Relaxed structures: P63/mmc Re(0001) on P63/mmc GaSe(0001)

7 cells of Re(0001) on 4 of GaSe(0001), with [1-540] along [11-20]; the film is strained by +3.2% and +3.2% in the plane and −2.0% along its normal. The learned potential PET-MAD placed the film on the substrate, for up to three pairs of terminations. DFT then relaxed up to 6 Å on each side of the interface, with the rest of the substrate held and the rest of the film rigid, and the same atoms of each slab alone.

The interface (Ga24Re42Se24), relaxed in r2SCAN+rVV10:
90
Lattice="7.515 0 0 -3.7575 6.5082 0 0 0 48" pbc="T T F"
Se -0.001 2.173 6.979
Se 3.756 2.173 6.979
Se -1.88 5.427 6.979
Se 1.878 5.427 6.979
Ga 1.877 1.087 8.142
Ga 5.634 1.087 8.142
Ga -0.002 4.341 8.142
Ga 3.755 4.341 8.142
Ga 1.88 1.084 10.583
Ga 5.637 1.084 10.583
Ga 0.001 4.339 10.583
Ga 3.759 4.339 10.583
Se 0 2.169 11.744
Se 3.758 2.169 11.744
Se -1.879 5.423 11.744
Se 1.879 5.423 11.744
Se 1.879 1.085 15.004
Se 5.636 1.085 15.004
Se 0 4.339 15.004
Se 3.757 4.339 15.004
Ga 0 2.169 16.163
Ga 3.758 2.169 16.163
Ga -1.879 5.423 16.163
Ga 1.879 5.423 16.163
Ga 0 2.169 18.597
Ga 3.758 2.169 18.597
Ga -1.879 5.423 18.597
Ga 1.879 5.423 18.597
Se 1.879 1.085 19.756
Se 5.636 1.085 19.756
Se 0 4.339 19.756
Se 3.757 4.339 19.756
Se 0 2.169 23.016
Se 3.758 2.169 23.016
Se -1.879 5.423 23.016
Se 1.879 5.423 23.016
Ga 1.879 1.085 24.125
Ga 5.619 1.079 24.191
Ga 0.014 4.325 24.19
Ga 3.762 4.356 24.191
Ga 1.888 1.074 26.524
Ga 5.597 1.01 26.655
Ga 0.092 4.316 26.655
Ga 3.74 4.402 26.656
Se 0.015 2.063 27.784
Se 3.684 2.2 27.78
Se -1.787 5.464 27.78
Se 1.891 5.411 28.118
Re 5.096 0.431 30.348
Re 0.25 1.421 30.307
Re 3.023 2.305 30.305
Re 0.837 4.155 30.345
Re 3.497 5.112 30.346
Re -1.357 5.971 30.307
Re -1.866 3.233 30.398
Re 3.488 0.765 32.375
Re 6.191 1.676 32.396
Re 1.349 2.595 32.374
Re 4.03 3.539 32.396
Re -0.79 4.48 32.396
Re 1.891 5.4 32.378
Re -2.923 6.333 32.376
Re 5.108 0.446 34.67
Re 0.282 1.379 34.667
Re 2.964 2.303 34.667
Re 5.646 3.234 34.669
Re 0.817 4.164 34.67
Re 3.501 5.096 34.67
Re -1.334 6.025 34.668
Re 3.499 0.749 36.776
Re 6.183 1.679 36.776
Re 1.352 2.608 36.776
Re 4.036 3.538 36.776
Re -0.795 4.468 36.776
Re 1.889 5.398 36.776
Re -2.942 6.327 36.776
Re 5.109 0.441 39.006
Re 0.278 1.371 39.006
Re 2.962 2.301 39.006
Re 5.646 3.23 39.006
Re 0.815 4.16 39.006
Re 3.499 5.09 39.006
Re -1.332 6.02 39.006
Re 3.497 0.752 41.043
Re 6.181 1.682 41.043
Re 1.35 2.612 41.043
Re 4.034 3.541 41.043
Re -0.797 4.471 41.043
Re 1.887 5.401 41.043
Re -2.944 6.331 41.043

The strained slab of P63/mmc Re(0001) alone (Re42), relaxed in r2SCAN+rVV10:
42
Lattice="7.515 0 0 -3.7575 6.5082 0 0 0 24" pbc="T T F"
Re 5.116 0.443 6.652
Re 0.285 1.372 6.652
Re 2.969 2.302 6.652
Re -1.862 3.232 6.652
Re 0.822 4.162 6.652
Re 3.506 5.091 6.652
Re -1.325 6.021 6.652
Re 3.504 0.749 8.687
Re 6.188 1.679 8.687
Re 1.357 2.609 8.687
Re 4.041 3.539 8.687
Re -0.791 4.468 8.687
Re 1.893 5.398 8.687
Re -2.938 6.328 8.687
Re 5.118 0.445 10.963
Re 0.287 1.375 10.963
Re 2.971 2.305 10.963
Re -1.86 3.234 10.963
Re 0.824 4.164 10.963
Re 3.508 5.094 10.963
Re -1.323 6.024 10.963
Re 3.506 0.746 13.069
Re 6.19 1.675 13.069
Re 1.359 2.605 13.069
Re 4.043 3.535 13.069
Re -0.788 4.465 13.069
Re 1.896 5.394 13.069
Re -2.936 6.324 13.069
Re 5.116 0.438 15.299
Re 0.285 1.368 15.299
Re 2.969 2.297 15.299
Re -1.863 3.227 15.299
Re 0.821 4.157 15.299
Re 3.505 5.086 15.299
Re -1.326 6.016 15.299
Re 3.504 0.749 17.337
Re 6.188 1.679 17.337
Re 1.357 2.608 17.337
Re 4.041 3.538 17.337
Re -0.79 4.468 17.337
Re 1.894 5.397 17.337
Re -2.938 6.327 17.337
